Relaxed crystal structures

NiMn2O4 (Imma), relaxed in r2SCAN+U:
{"group": "Imma", "cell": {"a": 5.85, "b": 6.146, "c": 8.499}, "sites": [["Mn", "4a", 0, 0, 0], ["Ni", "4b", 0, 0, 0.5], ["Mn", "4d", 0.25, 0.25, 0.75], ["O", "8h", 0, 0.9543, 0.2524], ["O", "8i", 0.2587, 0.25, 0.9739]]}
